Relaxed structures: Fm-3m Cu(100) on P4/mmm FePd(001)

5 cells of Cu(100) on 4 of FePd(001), with [031] along [100]; the film is strained by −4.3% and −4.3% in the plane and +5.1% along its normal. The learned potential PET-MAD placed the film on the substrate, for up to three pairs of terminations. DFT then relaxed up to 6 Å on each side of the interface, with the rest of the substrate held and the rest of the film rigid, and the same atoms of each slab alone.

The interface (35 Cu, 16 Fe and 16 Pd atoms), relaxed in r2SCAN+rVV10:
67
Lattice="5.3998 0 0 0 5.3998 0 0 0 40.32" pbc="T T F"
Pd 1.35 1.35 7.031
Pd 4.05 1.35 7.031
Pd 1.35 4.05 7.031
Pd 4.05 4.05 7.031
Fe 0 0 8.892
Fe 2.7 0 8.892
Fe 0 2.7 8.892
Fe 2.7 2.7 8.892
Pd 1.35 1.35 10.752
Pd 4.05 1.35 10.752
Pd 1.35 4.05 10.752
Pd 4.05 4.05 10.752
Fe 0 0 12.613
Fe 2.7 0 12.613
Fe 0 2.7 12.613
Fe 2.7 2.7 12.613
Pd 1.35 1.35 14.474
Pd 4.05 1.35 14.474
Pd 1.35 4.05 14.474
Pd 4.05 4.05 14.474
Fe 0.003 0.018 16.332
Fe 2.697 2.68 16.332
Fe 5.377 2.703 16.334
Fe 2.724 5.395 16.334
Pd 1.35 1.349 18.107
Pd 4.051 4.048 18.094
Pd 1.351 4.048 18.213
Pd 4.05 1.348 18.355
Fe 2.359 0.202 20.118
Fe 0.338 2.501 20.117
Fe 2.927 3.044 20.11
Fe 5.179 5.054 20.107
Cu 1.351 4.046 21.999
Cu 0.289 0.852 22.133
Cu 2.418 1.842 22.135
Cu 4.544 2.978 22.157
Cu 3.56 5.111 22.151
Cu 1.892 0.254 24
Cu 4.053 1.344 24.006
Cu 0.814 2.436 24.001
Cu 2.957 3.506 24.008
Cu 5.148 4.585 24.006
Cu 0.274 0.805 25.876
Cu 2.432 1.884 25.877
Cu 4.593 2.965 25.876
Cu 1.353 4.045 25.889
Cu 3.513 5.124 25.877
Cu 1.893 0.264 27.754
Cu 4.053 1.344 27.754
Cu 0.814 2.424 27.754
Cu 2.974 3.504 27.754
Cu 5.133 4.584 27.754
Cu 0.274 0.805 29.607
Cu 2.434 1.885 29.607
Cu 4.593 2.965 29.607
Cu 1.354 4.045 29.607
Cu 3.514 5.125 29.607
Cu 1.892 0.263 31.469
Cu 4.052 1.343 31.469
Cu 0.812 2.423 31.469
Cu 2.972 3.503 31.469
Cu 5.132 4.583 31.469
Cu 0.272 0.803 33.291
Cu 2.432 1.883 33.291
Cu 4.591 2.963 33.291
Cu 1.352 4.043 33.291
Cu 3.512 5.123 33.291

The strained slab of Fm-3m Cu(100) alone (35 Cu atoms), relaxed in r2SCAN+rVV10:
35
Lattice="5.3998 0 0 0 5.3998 0 0 0 25.6" pbc="T T F"
Cu 0.309 0.759 7.212
Cu 2.469 1.838 7.212
Cu 4.629 2.918 7.212
Cu 1.389 3.998 7.212
Cu 3.55 5.079 7.212
Cu 1.929 0.219 9.048
Cu 4.089 1.299 9.049
Cu 0.85 2.378 9.049
Cu 3.01 3.459 9.048
Cu 5.169 4.538 9.048
Cu 0.31 0.758 10.927
Cu 2.47 1.839 10.927
Cu 4.63 2.918 10.926
Cu 1.39 3.998 10.927
Cu 3.55 5.078 10.926
Cu 1.93 0.219 12.801
Cu 4.09 1.298 12.801
Cu 0.85 2.378 12.801
Cu 3.01 3.458 12.801
Cu 5.17 4.538 12.801
Cu 0.31 0.759 14.653
Cu 2.47 1.839 14.653
Cu 4.63 2.919 14.653
Cu 1.39 3.999 14.653
Cu 3.55 5.079 14.653
Cu 1.928 0.217 16.515
Cu 4.088 1.297 16.515
Cu 0.849 2.377 16.515
Cu 3.008 3.457 16.515
Cu 5.168 4.537 16.515
Cu 0.308 0.757 18.337
Cu 2.468 1.837 18.337
Cu 4.628 2.917 18.337
Cu 1.388 3.997 18.337
Cu 3.548 5.077 18.337

The interface (35 Cu, 16 Fe and 16 Pd atoms), relaxed in r2SCAN+rVV10:
67
Lattice="5.3998 0 0 0 5.3998 0 0 0 40.32" pbc="T T F"
Fe 0 0 6.995
Fe 2.7 0 6.995
Fe 0 2.7 6.995
Fe 2.7 2.7 6.995
Pd 1.35 1.35 8.855
Pd 4.05 1.35 8.855
Pd 1.35 4.05 8.855
Pd 4.05 4.05 8.855
Fe 0 0 10.716
Fe 2.7 0 10.716
Fe 0 2.7 10.716
Fe 2.7 2.7 10.716
Pd 1.35 1.35 12.577
Pd 4.05 1.35 12.577
Pd 1.35 4.05 12.577
Pd 4.05 4.05 12.577
Fe 0 0 14.437
Fe 2.7 0 14.437
Fe 0 2.7 14.437
Fe 2.7 2.7 14.437
Pd 4.046 1.347 16.3
Pd 1.346 1.358 16.291
Pd 4.057 4.045 16.294
Pd 1.358 4.058 16.287
Fe 2.698 0.005 18.118
Fe 0.017 2.706 18.116
Fe 0 0.003 18.178
Fe 2.696 2.7 18.189
Pd 3.857 1.145 20.038
Pd 1.151 1.539 20.03
Pd 4.224 3.856 19.994
Pd 1.517 4.242 19.994
Cu 0.066 0.056 22.013
Cu 2.27 1.151 22.214
Cu 4.409 2.28 22.186
Cu 1.143 3.264 22.222
Cu 3.255 4.42 22.194
Cu 3.866 0.615 24.036
Cu 0.605 1.683 24.041
Cu 4.932 3.871 24.035
Cu 1.677 4.941 24.04
Cu 2.776 2.778 24.055
Cu 0.072 0.08 25.931
Cu 2.232 1.158 25.926
Cu 4.393 2.239 25.928
Cu 1.151 3.321 25.927
Cu 3.314 4.4 25.928
Cu 3.852 0.62 27.809
Cu 0.612 1.7 27.809
Cu 2.772 2.78 27.809
Cu 4.932 3.86 27.809
Cu 1.692 4.94 27.809
Cu 0.072 0.081 29.661
Cu 2.232 1.161 29.661
Cu 4.392 2.241 29.661
Cu 1.152 3.321 29.661
Cu 3.312 4.401 29.661
Cu 3.851 0.619 31.523
Cu 0.611 1.699 31.523
Cu 2.771 2.779 31.523
Cu 4.931 3.859 31.523
Cu 1.691 4.939 31.523
Cu 0.07 0.079 33.345
Cu 2.23 1.159 33.345
Cu 4.39 2.239 33.345
Cu 1.15 3.319 33.345
Cu 3.31 4.399 33.345

The slab of P4/mmm FePd(001) alone (16 Fe and 16 Pd atoms), relaxed in r2SCAN+rVV10:
32
Lattice="5.3998 0 0 0 5.3998 0 0 0 26.88" pbc="T T F"
Fe 0 0 6.928
Fe 2.7 0 6.928
Fe 0 2.7 6.928
Fe 2.7 2.7 6.928
Pd 1.35 1.35 8.788
Pd 4.05 1.35 8.788
Pd 1.35 4.05 8.788
Pd 4.05 4.05 8.788
Fe 0 0 10.649
Fe 2.7 0 10.649
Fe 0 2.7 10.649
Fe 2.7 2.7 10.649
Pd 1.35 1.35 12.51
Pd 4.05 1.35 12.51
Pd 1.35 4.05 12.51
Pd 4.05 4.05 12.51
Fe 0 0 14.37
Fe 2.7 0 14.37
Fe 0 2.7 14.37
Fe 2.7 2.7 14.37
Pd 1.35 1.35 16.221
Pd 4.05 1.35 16.221
Pd 1.35 4.05 16.221
Pd 4.05 4.05 16.221
Fe 0 0 18.103
Fe 2.7 0 18.103
Fe 0 2.7 18.103
Fe 2.7 2.7 18.103
Pd 1.35 1.35 19.896
Pd 4.05 1.35 19.896
Pd 1.35 4.05 19.896
Pd 4.05 4.05 19.896
